Relaxed structures from a DFT study of Ti on an outer site of S in free-standing monolayer TiS3

They can include metastable forms and reference structures, such as a clean host or a free molecule. Learned potentials proposed many of the starting structures, and made any amorphous part.

A slab (S143Ti49, charge -2), relaxed in r2SCAN+rVV10:
192
Lattice="20.407 0 0 0 20.027 0 0 0 22" pbc="T T F"
S 3.384 1.521 8.148
S 6.795 1.506 8.112
S 10.198 1.482 8.141
S 13.608 1.482 8.141
S 17.011 1.507 8.113
S 6.823 3.543 8.14
S 10.206 3.517 8.143
S 13.601 3.517 8.144
S 16.984 3.543 8.141
S 3.423 3.556 8.093
S 20.384 3.556 8.093
S 3.406 8.536 8.141
S 20.403 8.536 8.141
S 10.2 16.488 8.142
S 13.603 16.488 8.143
S 10.2 18.525 8.147
S 13.606 18.525 8.147
S 0.014 1.521 8.15
S 0 6.5 8.158
S 3.398 6.5 8.157
S 6.802 6.498 8.152
S 10.202 6.489 8.159
S 13.604 6.489 8.159
S 17.004 6.498 8.153
S 6.814 8.536 8.155
S 10.207 8.525 8.16
S 13.601 8.525 8.16
S 16.994 8.536 8.155
S 0.002 11.488 8.162
S 3.393 11.488 8.161
S 6.79 11.479 8.171
S 10.197 11.485 8.16
S 13.605 11.485 8.161
S 17.012 11.479 8.171
S 0.001 13.524 8.164
S 3.4 13.524 8.164
S 6.801 13.515 8.163
S 10.203 13.521 8.165
S 13.605 13.521 8.165
S 17.007 13.515 8.164
S 3.397 16.497 8.151
S 6.798 16.476 8.152
S 17.005 16.477 8.154
S 20.405 16.497 8.152
S 0.021 18.534 8.219
S 3.378 18.534 8.218
S 6.793 18.513 8.151
S 17.013 18.514 8.153
Ti 5.125 2.53 9.619
Ti 11.903 2.496 9.649
Ti 18.681 2.531 9.621
Ti 1.7 2.612 9.616
Ti 8.504 2.503 9.652
Ti 15.302 2.503 9.653
Ti 1.7 7.525 9.655
Ti 5.102 7.523 9.652
Ti 8.501 7.509 9.664
Ti 11.903 7.504 9.665
Ti 15.306 7.509 9.664
Ti 18.704 7.524 9.653
Ti 1.699 12.5 9.677
Ti 5.087 12.502 9.674
Ti 8.496 12.5 9.668
Ti 11.903 12.501 9.666
Ti 15.31 12.5 9.669
Ti 18.718 12.502 9.674
Ti 1.699 17.456 9.693
Ti 5.113 17.493 9.663
Ti 8.506 17.502 9.654
Ti 11.902 17.508 9.65
Ti 15.298 17.503 9.655
Ti 18.692 17.494 9.665
S 5.171 -0.002 10.493
S 18.634 -0.001 10.495
S 8.503 5.006 10.549
S 11.903 5.001 10.548
S 8.512 20.016 10.535
S 11.903 20.016 10.535
S 15.293 20.017 10.536
S 1.699 0.151 10.631
S 5.093 5.034 10.571
S 15.303 5.006 10.55
S 18.714 5.035 10.571
S 1.7 5.054 10.571
S 1.7 9.98 10.567
S 5.08 10.004 10.585
S 8.502 10.006 10.565
S 11.903 10.005 10.563
S 15.304 10.007 10.565
S 18.726 10.004 10.585
S 1.699 14.986 10.561
S 5.097 14.993 10.564
S 8.502 15.004 10.554
S 11.902 15.008 10.552
S 15.303 15.004 10.555
S 18.708 14.993 10.565
S 6.804 2.5 11.413
S 10.203 2.498 11.416
S 13.602 2.498 11.416
S 17.001 2.5 11.414
S 3.465 2.666 11.408
S 20.341 2.667 11.409
S 3.421 7.511 11.407
S 6.801 7.509 11.425
S 10.203 7.503 11.427
S 13.604 7.504 11.428
S 17.005 7.51 11.426
S 20.386 7.511 11.407
S 0.003 12.506 11.432
S 3.395 12.505 11.432
S 6.799 12.503 11.433
S 10.202 12.507 11.43
S 13.603 12.507 11.43
S 17.006 12.504 11.433
S 6.806 17.504 11.425
S 10.203 17.511 11.418
S 13.602 17.511 11.418
S 16.999 17.504 11.426
S 0.008 17.447 11.454
S 3.391 17.447 11.453
Ti 3.574 19.78 12.232
Ti 20.23 19.779 12.233
Ti 10.206 0.003 12.302
Ti 13.597 0.003 12.303
Ti 6.791 5.015 12.314
Ti 10.201 5 12.312
Ti 13.605 5 12.312
Ti 17.015 5.016 12.315
Ti 6.772 9.999 12.325
Ti 10.196 10.007 12.324
Ti 13.61 10.007 12.324
Ti 17.034 10 12.325
Ti 6.797 14.995 12.321
Ti 10.201 15.012 12.317
Ti 13.603 15.012 12.317
Ti 17.008 14.995 12.321
Ti 6.833 20.001 12.311
Ti 16.971 20.002 12.312
Ti 0.049 5.084 12.415
Ti 3.351 5.083 12.415
Ti 0.074 9.939 12.415
Ti 3.325 9.938 12.415
Ti 0.014 14.963 12.352
Ti 3.384 14.963 12.352
Ti 1.7 1.789 12.647
S 1.701 6.428 13.744
S 1.7 11.122 13.719
S 5.041 0.968 13.767
S 8.484 1.003 13.828
S 11.901 1.014 13.82
S 15.319 1.003 13.829
S 18.762 0.967 13.769
S 5.108 4.013 13.846
S 8.501 3.978 13.807
S 11.904 3.979 13.815
S 15.307 3.978 13.808
S 18.699 4.014 13.846
S 8.51 6.013 13.826
S 11.903 6.015 13.818
S 15.296 6.014 13.827
S 1.699 8.626 13.797
S 8.506 8.982 13.822
S 11.903 8.987 13.826
S 15.301 8.983 13.822
S 5.082 11.008 13.834
S 8.49 11.017 13.833
S 11.902 11.023 13.831
S 15.315 11.017 13.833
S 18.724 11.009 13.835
S 5.12 13.972 13.846
S 8.513 13.987 13.822
S 11.903 13.995 13.82
S 15.292 13.987 13.822
S 18.686 13.971 13.846
S 5.09 16.007 13.822
S 8.492 16.023 13.826
S 11.902 16.032 13.824
S 15.312 16.023 13.826
S 18.714 16.006 13.823
S 1.699 16.059 13.792
S 8.548 18.995 13.806
S 11.902 19.005 13.8
S 15.256 18.995 13.806
S 1.7 3.757 13.878
S 5.129 6.045 13.851
S 18.678 6.046 13.852
S 5.121 8.977 13.874
S 18.685 8.977 13.874
S 1.699 13.98 13.879
S 5.192 18.965 13.907
S 18.613 18.964 13.907
S 1.699 19.818 13.852

A slab (S143Ti49, charge -2), relaxed in HSE06:
192
Lattice="20.373 0 0 0 20.0266 0 0 0 22" pbc="T T F"
S 3.445 3.558 8.088
S 20.333 3.555 8.077
S 0.008 1.533 8.177
S 3.385 1.535 8.171
S 6.781 1.516 8.159
S 10.18 1.49 8.181
S 13.587 1.489 8.181
S 16.986 1.517 8.158
S 6.821 3.541 8.183
S 10.192 3.516 8.183
S 13.581 3.516 8.183
S 16.954 3.542 8.183
S 0.002 6.507 8.203
S 3.391 6.51 8.198
S 6.792 6.509 8.187
S 10.186 6.499 8.194
S 13.581 6.499 8.194
S 16.975 6.51 8.186
S 3.402 8.537 8.176
S 6.805 8.537 8.191
S 10.191 8.526 8.197
S 13.577 8.526 8.197
S 16.962 8.538 8.192
S 20.366 8.534 8.172
S 0.002 11.487 8.198
S 3.392 11.489 8.196
S 6.785 11.484 8.207
S 10.184 11.493 8.196
S 13.584 11.493 8.197
S 16.983 11.484 8.207
S 0 13.514 8.198
S 3.393 13.516 8.199
S 6.79 13.511 8.198
S 10.186 13.519 8.202
S 13.582 13.52 8.202
S 16.977 13.511 8.199
S 3.404 16.493 8.169
S 6.793 16.482 8.188
S 10.186 16.495 8.175
S 13.583 16.495 8.174
S 16.976 16.482 8.186
S 20.362 16.489 8.171
S 6.775 18.508 8.185
S 10.183 18.522 8.177
S 13.588 18.522 8.176
S 16.994 18.509 8.185
S 0.033 18.515 8.258
S 3.362 18.518 8.265
Ti 5.09 2.543 9.63
Ti 18.685 2.543 9.631
Ti 1.699 2.648 9.64
Ti 8.485 2.506 9.678
Ti 11.887 2.498 9.671
Ti 15.288 2.506 9.678
Ti 1.697 7.533 9.678
Ti 5.094 7.531 9.674
Ti 8.487 7.514 9.685
Ti 11.884 7.509 9.686
Ti 15.281 7.514 9.685
Ti 18.673 7.531 9.675
Ti 1.696 12.496 9.697
Ti 5.08 12.502 9.695
Ti 8.483 12.503 9.69
Ti 11.884 12.505 9.688
Ti 15.285 12.503 9.69
Ti 18.687 12.502 9.696
Ti 1.693 17.406 9.707
Ti 5.103 17.486 9.686
Ti 8.493 17.505 9.674
Ti 11.886 17.51 9.668
Ti 15.278 17.505 9.674
Ti 18.665 17.487 9.687
S 5.161 20.021 10.525
S 18.615 20.021 10.523
S 8.49 5.013 10.572
S 11.884 5.007 10.569
S 15.278 5.013 10.571
S 18.686 5.05 10.587
S 1.698 5.09 10.588
S 5.082 5.052 10.588
S 1.697 9.977 10.591
S 5.071 10.007 10.611
S 8.488 10.01 10.588
S 11.884 10.009 10.585
S 15.279 10.01 10.588
S 18.697 10.006 10.611
S 1.696 14.966 10.576
S 5.093 14.986 10.583
S 8.489 15.004 10.576
S 11.884 15.008 10.573
S 15.279 15.004 10.577
S 18.675 14.987 10.584
S 8.5 20.021 10.559
S 11.886 20.021 10.554
S 15.273 20.02 10.558
S 1.7 0.182 10.671
S 6.791 2.507 11.416
S 10.19 2.503 11.424
S 13.579 2.503 11.424
S 16.976 2.506 11.416
S 3.471 2.716 11.43
S 20.294 2.711 11.429
S 3.418 7.521 11.42
S 6.792 7.515 11.435
S 10.187 7.508 11.437
S 13.581 7.508 11.437
S 16.975 7.515 11.435
S 20.349 7.521 11.42
S 0.002 12.503 11.439
S 3.392 12.503 11.439
S 6.789 12.504 11.444
S 10.186 12.509 11.44
S 13.581 12.509 11.441
S 16.979 12.504 11.445
S 6.796 17.503 11.434
S 10.189 17.513 11.425
S 13.581 17.513 11.425
S 16.973 17.504 11.435
S 0.015 17.426 11.458
S 3.38 17.417 11.456
Ti 10.195 0.007 12.308
Ti 13.58 0.006 12.309
Ti 6.777 5.023 12.322
Ti 10.184 5.004 12.321
Ti 13.585 5.004 12.321
Ti 16.991 5.022 12.321
Ti 6.761 10.003 12.339
Ti 10.179 10.012 12.336
Ti 13.588 10.012 12.336
Ti 17.006 10.003 12.339
Ti 6.786 14.995 12.332
Ti 10.186 15.015 12.327
Ti 13.583 15.015 12.327
Ti 16.981 14.996 12.332
Ti 3.553 19.75 12.263
Ti 20.217 19.768 12.266
Ti 6.815 20.002 12.321
Ti 16.954 20.004 12.321
Ti 0.046 5.101 12.415
Ti 3.346 5.106 12.417
Ti 0.078 9.929 12.432
Ti 3.316 9.93 12.432
Ti 3.38 14.949 12.357
Ti 0.013 14.951 12.357
Ti 1.706 1.783 12.604
S 1.698 6.438 13.744
S 1.697 11.108 13.716
S 5.043 0.962 13.762
S 8.473 1 13.819
S 11.885 1.012 13.814
S 15.295 1.001 13.819
S 18.725 0.968 13.767
S 1.691 3.773 13.832
S 5.098 4.034 13.84
S 8.484 3.986 13.798
S 11.884 3.988 13.81
S 15.282 3.986 13.798
S 18.666 4.032 13.839
S 8.498 6.012 13.821
S 11.885 6.015 13.812
S 15.271 6.012 13.821
S 5.126 6.057 13.843
S 18.643 6.055 13.843
S 1.697 8.608 13.796
S 8.495 8.99 13.818
S 11.883 8.996 13.823
S 15.272 8.99 13.819
S 5.07 11.006 13.831
S 8.477 11.016 13.832
S 11.884 11.023 13.828
S 15.29 11.016 13.832
S 18.697 11.007 13.831
S 5.116 13.976 13.845
S 8.502 13.993 13.817
S 11.884 14.004 13.817
S 15.266 13.994 13.818
S 18.652 13.978 13.847
S 1.697 16.03 13.787
S 5.077 16.002 13.811
S 8.478 16.02 13.823
S 11.884 16.031 13.819
S 15.289 16.02 13.823
S 18.69 16.004 13.811
S 8.545 19.001 13.792
S 11.887 19.012 13.79
S 15.231 19.002 13.795
S 5.121 8.984 13.879
S 18.647 8.984 13.88
S 1.697 13.968 13.868
S 5.214 18.97 13.923
S 18.565 18.973 13.919
S 1.703 19.853 13.886

A slab (S143Ti49, charge +2, net moment 2 μB), relaxed in HSE06:
192
Lattice="20.373 0 0 0 20.0266 0 0 0 22" pbc="T T F"
S 6.789 1.505 8.043
S 16.979 1.505 8.043
S 6.83 3.53 8.049
S 16.936 3.53 8.049
S 3.426 3.566 8.01
S 20.342 3.567 8.01
S 0.018 1.545 8.105
S 3.376 1.544 8.105
S 10.185 1.485 8.065
S 13.583 1.485 8.065
S 10.194 3.508 8.068
S 13.573 3.508 8.067
S 0.005 6.524 8.099
S 3.392 6.524 8.1
S 6.793 6.528 8.064
S 10.188 6.509 8.069
S 13.582 6.508 8.07
S 16.978 6.525 8.069
S -0.002 8.545 8.086
S 3.396 8.546 8.084
S 10.192 8.532 8.07
S 13.578 8.531 8.07
S 16.968 8.547 8.077
S 6.802 8.55 8.076
S 3.4 11.492 8.099
S 6.791 11.498 8.099
S 10.187 11.501 8.09
S 13.582 11.501 8.091
S 16.978 11.497 8.099
S 20.37 11.492 8.099
S 0.006 13.513 8.126
S 3.39 13.513 8.125
S 6.783 13.52 8.104
S 10.185 13.524 8.09
S 13.585 13.523 8.09
S 16.986 13.518 8.104
S 3.414 16.474 8.082
S 6.794 16.479 8.101
S 10.187 16.493 8.087
S 13.582 16.493 8.086
S 16.975 16.478 8.1
S 20.356 16.473 8.082
S 6.761 18.502 8.102
S 10.177 18.517 8.082
S 13.592 18.517 8.082
S 17.007 18.501 8.102
S 0.049 18.495 8.202
S 3.348 18.496 8.202
Ti 5.144 2.554 9.507
Ti 18.623 2.556 9.507
Ti 1.697 2.668 9.521
Ti 8.509 2.501 9.555
Ti 11.884 2.495 9.552
Ti 15.258 2.502 9.554
Ti 1.698 7.541 9.578
Ti 5.113 7.543 9.558
Ti 8.502 7.526 9.555
Ti 11.885 7.518 9.555
Ti 15.269 7.524 9.556
Ti 18.658 7.54 9.561
Ti 1.698 12.479 9.594
Ti 5.1 12.498 9.592
Ti 8.495 12.509 9.577
Ti 11.885 12.512 9.573
Ti 15.274 12.508 9.578
Ti 18.669 12.497 9.593
Ti 1.698 17.343 9.612
Ti 5.115 17.471 9.594
Ti 8.5 17.5 9.574
Ti 11.884 17.508 9.566
Ti 15.269 17.5 9.574
Ti 18.654 17.47 9.593
S 5.119 0.001 10.433
S 18.649 0 10.432
S 8.5 5.006 10.442
S 11.884 5.001 10.443
S 15.268 5.006 10.442
S 5.139 5.054 10.426
S 18.636 5.053 10.433
S 11.884 20.02 10.448
S 1.698 5.063 10.477
S 1.698 9.999 10.496
S 5.097 10.009 10.486
S 8.494 10.012 10.472
S 11.885 10.012 10.467
S 15.276 10.012 10.472
S 18.673 10.008 10.487
S 1.698 14.948 10.506
S 5.095 14.988 10.501
S 8.491 15.012 10.48
S 11.885 15.017 10.473
S 15.278 15.011 10.48
S 18.674 14.987 10.501
S 8.485 20.021 10.451
S 15.283 20.021 10.451
S 1.699 0.25 10.629
S 6.79 2.503 11.306
S 10.188 2.497 11.316
S 13.58 2.497 11.316
S 16.977 2.502 11.305
S 3.468 2.733 11.292
S 20.297 2.732 11.291
S 3.409 7.513 11.335
S 6.808 7.515 11.322
S 10.192 7.507 11.319
S 13.577 7.507 11.319
S 16.962 7.514 11.324
S 20.361 7.511 11.338
S 6.801 12.504 11.346
S 10.191 12.513 11.337
S 13.579 12.512 11.337
S 16.969 12.503 11.347
S 6.796 17.509 11.344
S 10.188 17.521 11.331
S 13.581 17.521 11.331
S 16.973 17.508 11.343
S -0.001 12.485 11.361
S 3.397 12.486 11.361
S 0.021 17.406 11.38
S 3.375 17.408 11.38
Ti 10.199 0.005 12.213
Ti 13.57 0.005 12.213
Ti 6.837 5.025 12.209
Ti 10.2 5.012 12.208
Ti 13.568 5.013 12.208
Ti 16.933 5.029 12.209
Ti 20.299 5.046 12.204
Ti 3.478 5.051 12.187
Ti 6.804 10.007 12.24
Ti 10.193 10.01 12.231
Ti 13.576 10.01 12.231
Ti 16.965 10.006 12.241
Ti 6.805 14.988 12.249
Ti 10.193 15.01 12.237
Ti 13.577 15.01 12.237
Ti 16.964 14.988 12.249
Ti 3.556 19.706 12.17
Ti 20.213 19.701 12.168
Ti 6.834 20.003 12.222
Ti 16.935 20.002 12.222
Ti 3.403 9.999 12.257
Ti 20.366 9.998 12.258
Ti 3.403 14.947 12.283
Ti 20.366 14.945 12.284
Ti 1.695 1.821 12.512
S 5.013 0.937 13.661
S 18.759 0.935 13.66
S 8.469 1.006 13.709
S 11.885 1.015 13.706
S 15.302 1.005 13.709
S 5.123 4.007 13.684
S 8.502 3.994 13.688
S 11.881 3.996 13.694
S 15.256 3.994 13.686
S 18.617 4.001 13.68
S 1.715 5.89 13.679
S 5.129 6.03 13.699
S 8.51 6.018 13.703
S 11.886 6.019 13.697
S 15.266 6.018 13.706
S 18.657 6.022 13.714
S 1.696 8.961 13.72
S 5.105 8.989 13.731
S 8.499 8.992 13.717
S 11.884 8.996 13.715
S 15.268 8.992 13.717
S 18.661 8.986 13.729
S 5.104 11.01 13.731
S 8.497 11.015 13.723
S 11.885 11.018 13.717
S 15.273 11.014 13.724
S 18.668 11.007 13.734
S 8.507 13.993 13.727
S 11.884 14.002 13.721
S 15.262 13.992 13.727
S 1.698 16.016 13.725
S 5.09 15.988 13.74
S 8.487 16.016 13.729
S 11.885 16.025 13.724
S 15.282 16.015 13.729
S 18.679 15.986 13.74
S 8.528 19.009 13.695
S 11.884 19.017 13.692
S 15.24 19.008 13.694
S 1.7 10.985 13.754
S 1.698 13.991 13.797
S 5.121 13.966 13.752
S 18.647 13.965 13.752
S 5.188 18.946 13.794
S 18.58 18.944 13.792
S 1.696 19.876 13.764
S 1.655 3.866 13.99

A slab (S143Ti49, charge +1, net moment 1 μB), relaxed in HSE06:
192
Lattice="20.373 0 0 0 20.0266 0 0 0 22" pbc="T T F"
S 3.452 3.556 7.992
S 20.322 3.558 7.991
S 0.016 1.54 8.094
S 3.385 1.539 8.096
S 6.787 1.504 8.073
S 10.185 1.481 8.097
S 13.588 1.481 8.097
S 16.986 1.504 8.073
S 6.841 3.526 8.084
S 10.199 3.504 8.102
S 13.575 3.504 8.102
S 16.932 3.526 8.083
S 6.787 6.519 8.112
S 10.186 6.503 8.11
S 13.585 6.503 8.11
S 16.985 6.52 8.11
S 0.004 8.535 8.134
S 3.397 8.535 8.134
S 6.799 8.542 8.124
S 10.191 8.527 8.113
S 13.581 8.527 8.113
S 16.973 8.543 8.123
S -0.001 11.488 8.149
S 3.4 11.487 8.149
S 6.791 11.494 8.145
S 10.187 11.497 8.135
S 13.585 11.497 8.135
S 16.981 11.495 8.144
S 10.185 13.52 8.135
S 13.587 13.521 8.135
S 3.412 16.476 8.13
S 6.793 16.478 8.144
S 10.187 16.491 8.128
S 13.586 16.491 8.128
S 16.98 16.479 8.145
S 20.36 16.477 8.129
S 6.762 18.502 8.144
S 10.179 18.515 8.122
S 13.594 18.515 8.122
S 17.011 18.503 8.145
S 0.012 6.513 8.156
S 3.387 6.512 8.156
S 0.008 13.51 8.171
S 3.392 13.51 8.171
S 6.784 13.517 8.15
S 16.989 13.518 8.15
S 0.051 18.5 8.244
S 3.349 18.499 8.242
Ti 5.104 2.554 9.524
Ti 18.67 2.555 9.523
Ti 8.496 2.496 9.588
Ti 11.887 2.49 9.585
Ti 15.278 2.496 9.588
Ti 1.7 2.664 9.567
Ti 1.7 7.532 9.634
Ti 5.107 7.532 9.61
Ti 8.498 7.516 9.599
Ti 11.886 7.51 9.597
Ti 15.274 7.517 9.598
Ti 18.665 7.533 9.608
Ti 1.7 12.479 9.643
Ti 5.099 12.495 9.641
Ti 8.495 12.505 9.624
Ti 11.886 12.508 9.618
Ti 15.278 12.506 9.624
Ti 18.673 12.496 9.641
Ti 5.111 17.477 9.638
Ti 8.498 17.502 9.616
Ti 11.886 17.508 9.607
Ti 15.275 17.502 9.616
Ti 18.662 17.477 9.639
Ti 1.7 17.355 9.662
S 8.499 5.008 10.48
S 11.886 5.002 10.479
S 15.274 5.008 10.479
S 1.701 5.066 10.529
S 5.126 5.055 10.473
S 18.644 5.056 10.469
S 1.7 10 10.544
S 5.097 10.008 10.533
S 8.494 10.01 10.515
S 11.886 10.009 10.508
S 15.278 10.01 10.515
S 18.676 10.008 10.532
S 5.095 14.984 10.544
S 8.491 15.007 10.523
S 11.886 15.012 10.514
S 15.281 15.007 10.523
S 18.678 14.984 10.545
S 5.117 20.009 10.473
S 8.488 20.012 10.488
S 11.886 20.013 10.484
S 15.285 20.013 10.488
S 18.656 20.009 10.474
S 1.7 14.947 10.551
S 1.699 0.22 10.663
S 6.805 2.499 11.33
S 10.195 2.495 11.345
S 13.578 2.495 11.345
S 16.968 2.5 11.33
S 3.519 2.712 11.334
S 20.254 2.715 11.333
S 3.412 7.515 11.39
S 6.809 7.513 11.367
S 10.193 7.505 11.358
S 13.58 7.505 11.358
S 16.964 7.513 11.366
S 20.361 7.517 11.388
S 0.001 12.486 11.409
S 3.398 12.486 11.409
S 6.802 12.501 11.392
S 10.192 12.509 11.38
S 13.58 12.509 11.38
S 16.97 12.502 11.391
S 0.024 17.406 11.424
S 3.377 17.407 11.424
S 6.798 17.503 11.385
S 10.19 17.515 11.37
S 13.582 17.515 11.37
S 16.975 17.503 11.386
Ti 10.198 0.005 12.245
Ti 13.575 0.005 12.245
Ti 3.468 5.034 12.245
Ti 6.831 5.017 12.244
Ti 10.2 5.004 12.241
Ti 13.573 5.004 12.24
Ti 16.942 5.016 12.243
Ti 20.301 5.037 12.238
Ti 3.541 19.722 12.222
Ti 20.231 19.721 12.223
Ti 3.404 9.996 12.302
Ti 6.805 10.003 12.283
Ti 10.194 10.005 12.27
Ti 13.579 10.005 12.27
Ti 16.968 10.003 12.282
Ti 20.368 9.996 12.302
Ti 3.403 14.952 12.324
Ti 6.804 14.99 12.289
Ti 10.193 15.01 12.276
Ti 13.579 15.01 12.276
Ti 16.968 14.991 12.29
Ti 20.37 14.952 12.325
Ti 6.826 20.002 12.254
Ti 16.947 20.003 12.255
Ti 1.699 1.841 12.479
S 5.028 0.945 13.695
S 18.744 0.948 13.694
S 8.471 1.005 13.741
S 11.886 1.014 13.739
S 15.302 1.006 13.741
S 5.145 4 13.731
S 8.51 3.984 13.719
S 11.888 3.988 13.728
S 15.267 3.985 13.72
S 18.639 4.004 13.732
S 1.694 5.889 13.729
S 5.123 6.024 13.747
S 8.508 6.009 13.741
S 11.886 6.012 13.73
S 15.262 6.009 13.739
S 18.643 6.027 13.741
S 8.532 19.008 13.729
S 11.886 19.016 13.726
S 15.24 19.009 13.729
S 1.7 8.959 13.765
S 5.109 8.986 13.777
S 8.502 8.986 13.757
S 11.886 8.99 13.754
S 15.271 8.986 13.757
S 18.663 8.988 13.778
S 1.699 10.984 13.802
S 5.105 11.009 13.777
S 8.5 11.01 13.767
S 11.886 11.014 13.758
S 15.273 11.01 13.766
S 18.666 11.011 13.774
S 1.7 13.995 13.842
S 5.122 13.97 13.796
S 8.509 13.992 13.767
S 11.886 14.001 13.76
S 15.264 13.992 13.767
S 18.65 13.971 13.798
S 1.7 16.022 13.768
S 5.093 15.993 13.779
S 8.49 16.016 13.77
S 11.886 16.025 13.763
S 15.283 16.016 13.77
S 18.68 15.994 13.778
S 5.193 18.953 13.844
S 18.578 18.956 13.848
S 1.701 19.951 13.83
S 1.717 3.86 14.009

A slab (S143Ti49, charge +1, net moment 1 μB), relaxed in HSE06:
192
Lattice="20.373 0 0 0 20.0266 0 0 0 22" pbc="T T F"
S 6.805 1.53 8.013
S 10.182 1.496 8.038
S 13.573 1.493 8.032
S 16.951 1.516 7.993
S 10.179 3.522 8.034
S 13.572 3.519 8.03
S 16.955 3.543 8.032
S 20.36 3.527 8.047
S 6.798 3.557 8.049
S 3.389 6.496 8.045
S 6.788 6.493 8.044
S 10.183 6.49 8.043
S 13.58 6.492 8.038
S 16.979 6.492 8.041
S 0.002 8.512 8.031
S 3.391 8.518 8.038
S 6.791 8.517 8.04
S 10.183 8.513 8.039
S 13.578 8.515 8.037
S 16.973 8.515 8.033
S 0 11.484 8.025
S 3.395 11.483 8.023
S 6.791 11.482 8.023
S 10.189 11.481 8.023
S 13.583 11.485 8.022
S 16.979 11.481 8.028
S 0 13.508 8.014
S 3.397 13.506 8.015
S 6.792 13.505 8.021
S 10.188 13.505 8.02
S 13.582 13.508 8.022
S 16.977 13.504 8.016
S 3.402 16.482 8.002
S 6.8 16.481 8
S 10.193 16.488 8.007
S 13.576 16.492 8.007
S 16.963 16.475 8.004
S 20.365 16.483 7.993
S 3.401 18.506 8.013
S 6.795 18.506 8.009
S 10.188 18.513 8.005
S 13.579 18.517 8.01
S 16.967 18.499 7.992
S 20.368 18.508 7.999
S 3.417 1.519 8.051
S 20.368 1.497 8.051
S 3.405 3.549 8.071
S 0.006 6.489 8.052
Ti 1.697 2.524 9.469
Ti 5.159 2.538 9.501
Ti 8.513 2.518 9.531
Ti 11.882 2.506 9.52
Ti 15.251 2.509 9.52
Ti 18.597 2.501 9.478
Ti 1.696 7.514 9.537
Ti 5.088 7.517 9.524
Ti 8.486 7.506 9.528
Ti 11.883 7.505 9.524
Ti 15.279 7.507 9.522
Ti 18.677 7.515 9.522
Ti 1.696 12.5 9.505
Ti 5.091 12.497 9.506
Ti 8.491 12.494 9.505
Ti 11.886 12.497 9.507
Ti 15.281 12.498 9.507
Ti 18.677 12.501 9.507
Ti 1.68 17.487 9.469
Ti 5.111 17.482 9.48
Ti 8.507 17.491 9.492
Ti 11.888 17.502 9.496
Ti 15.27 17.498 9.493
Ti 18.654 17.491 9.479
S 5.176 0.015 10.327
S 18.573 20.019 10.314
S 1.724 -0.002 10.368
S 8.486 4.995 10.434
S 11.879 4.994 10.422
S 15.273 4.997 10.421
S 1.696 10 10.411
S 5.089 10.006 10.42
S 8.488 10 10.418
S 11.884 10.001 10.416
S 15.279 10.003 10.415
S 18.679 10.008 10.419
S 1.702 15.008 10.392
S 5.095 15.006 10.397
S 8.494 15.003 10.395
S 11.886 15.008 10.396
S 15.277 15.009 10.395
S 18.674 15.011 10.392
S 8.499 20.021 10.385
S 11.879 20.02 10.392
S 15.261 20.02 10.39
S 1.696 4.978 10.474
S 5.063 5.001 10.477
S 18.698 5.006 10.462
S 0.01 17.498 11.243
S 6.8 17.501 11.243
S 16.974 17.513 11.248
S 3.411 2.521 11.349
S 6.775 2.489 11.291
S 10.183 2.491 11.286
S 13.581 2.493 11.28
S 16.985 2.492 11.273
S 20.336 2.523 11.3
S 3.406 7.515 11.278
S 6.787 7.499 11.286
S 10.185 7.498 11.284
S 13.58 7.499 11.28
S 16.976 7.504 11.28
S 20.359 7.515 11.278
S 0.003 12.52 11.263
S 3.392 12.513 11.263
S 6.792 12.505 11.263
S 10.188 12.505 11.265
S 13.583 12.507 11.266
S 16.978 12.511 11.265
S 3.388 17.462 11.26
S 10.189 17.511 11.255
S 13.58 17.513 11.256
Ti 3.585 19.769 12
Ti 20.23 19.934 12.022
Ti 6.861 19.971 12.15
Ti 6.777 5.012 12.195
Ti 10.186 5.004 12.186
Ti 13.579 5.005 12.179
Ti 16.981 5.019 12.177
Ti 0.018 10.007 12.192
Ti 3.374 10.003 12.192
Ti 6.782 10.005 12.176
Ti 10.185 10.004 12.175
Ti 13.584 10.007 12.173
Ti 16.985 10.012 12.174
Ti 0.003 15.012 12.158
Ti 3.39 14.982 12.171
Ti 6.796 14.988 12.153
Ti 10.192 14.998 12.155
Ti 13.584 15.004 12.156
Ti 16.978 15.006 12.152
Ti 10.209 20.008 12.156
Ti 13.579 20.011 12.155
Ti 16.945 20.002 12.156
Ti 0.052 5.062 12.326
Ti 3.321 5.062 12.338
Ti 1.667 2.048 12.725
S 1.697 6.369 13.481
S 5.083 0.884 13.589
S 8.495 0.982 13.641
S 11.885 0.994 13.646
S 15.275 0.994 13.643
S 18.688 0.984 13.62
S 1.697 11.089 13.597
S 5.102 13.961 13.625
S 8.495 13.988 13.642
S 11.888 13.993 13.642
S 15.283 13.997 13.639
S 18.676 14.001 13.636
S 8.485 16.011 13.635
S 11.882 16.017 13.64
S 15.281 16.02 13.638
S 18.677 16.024 13.637
S 1.698 16.095 13.586
S 5.128 18.891 13.628
S 8.512 18.982 13.647
S 11.886 18.995 13.641
S 15.265 18.995 13.64
S 18.664 18.983 13.649
S 5.082 4.01 13.729
S 8.477 3.99 13.673
S 11.882 3.99 13.669
S 15.28 3.991 13.658
S 18.65 4.023 13.717
S 5.121 6.03 13.718
S 8.497 6.013 13.673
S 11.884 6.013 13.666
S 15.27 6.014 13.666
S 18.643 6.044 13.699
S 1.697 9.001 13.683
S 5.093 8.99 13.657
S 8.487 8.996 13.66
S 11.885 8.996 13.66
S 15.282 8.998 13.657
S 18.673 9.006 13.666
S 5.091 11.012 13.672
S 8.488 11.018 13.657
S 11.883 11.019 13.657
S 15.279 11.021 13.658
S 18.676 11.028 13.66
S 1.694 14.064 13.703
S 5.092 15.981 13.662
S 1.796 20.016 13.675
S 1.642 3.811 14.008
